Relaxed point defects in VTi2O4 (P4322)

Each is one defect in a periodic cell, named by the atoms that it adds and removes. Nearby atoms may have rearranged, and its site needn't be the most stable one. Unless it was free, the lattice is the bulk crystal's, which may come from another functional.

One Ti vacancy (O64Ti31V16), relaxed in r2SCAN+U:
111
Lattice="-11.9579 0 0 0 -11.9579 0 5.9789 5.9789 8.8659" pbc="T T T"
O -7.48 -5.96 0.002
O -10.387 -5.904 0.048
Ti -9.001 -4.526 0.006
V -5.945 -4.491 0.01
Ti -2.974 -4.523 0
O -10.64 -0.15 0.012
O -7.363 -0.139 0.003
V -6.04 -10.466 0.056
O -4.461 -9.006 0.127
O -4.433 -5.954 0.073
O -10.436 -2.993 0.052
O -4.419 -3.023 0.104
O -4.471 0.042 0.101
O -10.776 -8.812 0.167
Ti -7.458 -7.458 1.116
Ti -1.383 -7.536 1.104
Ti -7.443 -1.521 1.094
Ti -1.442 -1.462 1.086
O -0.005 -10.46 2.101
O -3.004 -10.43 2.095
Ti -10.461 -9.007 2.134
O -2.998 -4.459 2.098
O -9.004 -4.387 2.086
O -5.914 -4.415 2.137
O 0.027 -4.425 2.136
V -10.457 0.017 2.134
O -9.087 -10.354 2.224
O -5.897 -10.391 2.187
Ti -4.479 -8.977 2.219
O -8.965 -7.468 2.244
V -4.474 -5.981 2.207
V 1.486 -5.95 2.209
Ti -4.449 -2.987 2.211
Ti 1.475 -2.971 2.212
O -8.944 -1.49 2.237
O -5.965 -1.521 2.24
V -4.473 0.003 2.22
O -5.985 -7.481 2.265
O -3.003 -7.531 2.326
O -2.995 -1.556 2.316
O 0.064 -1.543 2.3
O 0.053 -7.493 2.37
Ti -7.448 -4.514 3.317
Ti -7.55 1.431 3.303
Ti -1.473 1.501 3.335
Ti -1.489 -4.474 3.353
O -4.418 -8.915 4.336
O 1.512 -8.903 4.306
O -4.482 -6.015 4.334
O 1.543 -6.002 4.343
O -4.39 -2.964 4.3
O 1.565 -2.96 4.283
O -4.404 -0.044 4.345
O 1.597 -0.03 4.305
Ti -8.978 -7.478 4.408
V -5.993 -7.481 4.432
Ti -2.985 -7.435 4.444
Ti -8.945 -1.471 4.413
V -5.943 -1.514 4.417
V 0.036 -1.473 4.439
V -0.014 -7.439 4.473
O -7.528 -6.034 4.498
O -7.522 -2.953 4.504
Ti -2.934 -1.48 4.451
O -7.448 -0.049 4.52
O -1.5 -0.011 4.545
O -7.523 3.006 4.521
O -1.565 -5.994 4.57
O -1.49 -2.933 4.57
O -1.549 3.031 4.58
Ti -4.461 -4.504 5.545
Ti 1.426 -4.475 5.542
Ti -4.489 1.463 5.537
Ti 1.494 1.505 5.514
O 3.008 -7.565 6.505
O -6.027 -1.573 6.54
O 3.006 -1.539 6.494
O -2.941 -1.444 6.542
O -3.009 -7.458 6.62
V 4.462 -5.993 6.634
O -2.908 -4.356 6.638
Ti -7.47 -3.011 6.629
O -0.055 -1.541 6.563
Ti -7.478 2.949 6.635
O -5.991 4.445 6.6
O -0.073 4.452 6.611
V -1.521 -5.936 6.749
O -6.047 -4.463 6.696
O 2.995 -4.453 6.735
Ti -1.535 -3.01 6.745
V -7.451 -0.024 6.656
V -1.458 0.04 6.682
O -6.008 1.542 6.726
O 3.021 1.507 6.75
O 0 1.563 6.744
Ti -1.465 3.01 6.657
O -0.03 -4.457 6.795
O -2.935 1.595 6.78
Ti -4.469 -1.556 7.75
Ti 1.474 -1.514 7.751
Ti -4.519 4.472 7.757
Ti 1.497 4.525 7.768
O 4.375 -5.972 8.743
O 4.367 -3.039 8.717
O 4.434 2.949 8.731
V 5.953 -4.512 8.831
O -1.376 -2.836 8.827
O 4.453 0.019 8.801
O -1.534 2.948 8.817
Ti 2.952 -4.5 8.859
V 5.974 1.488 8.863
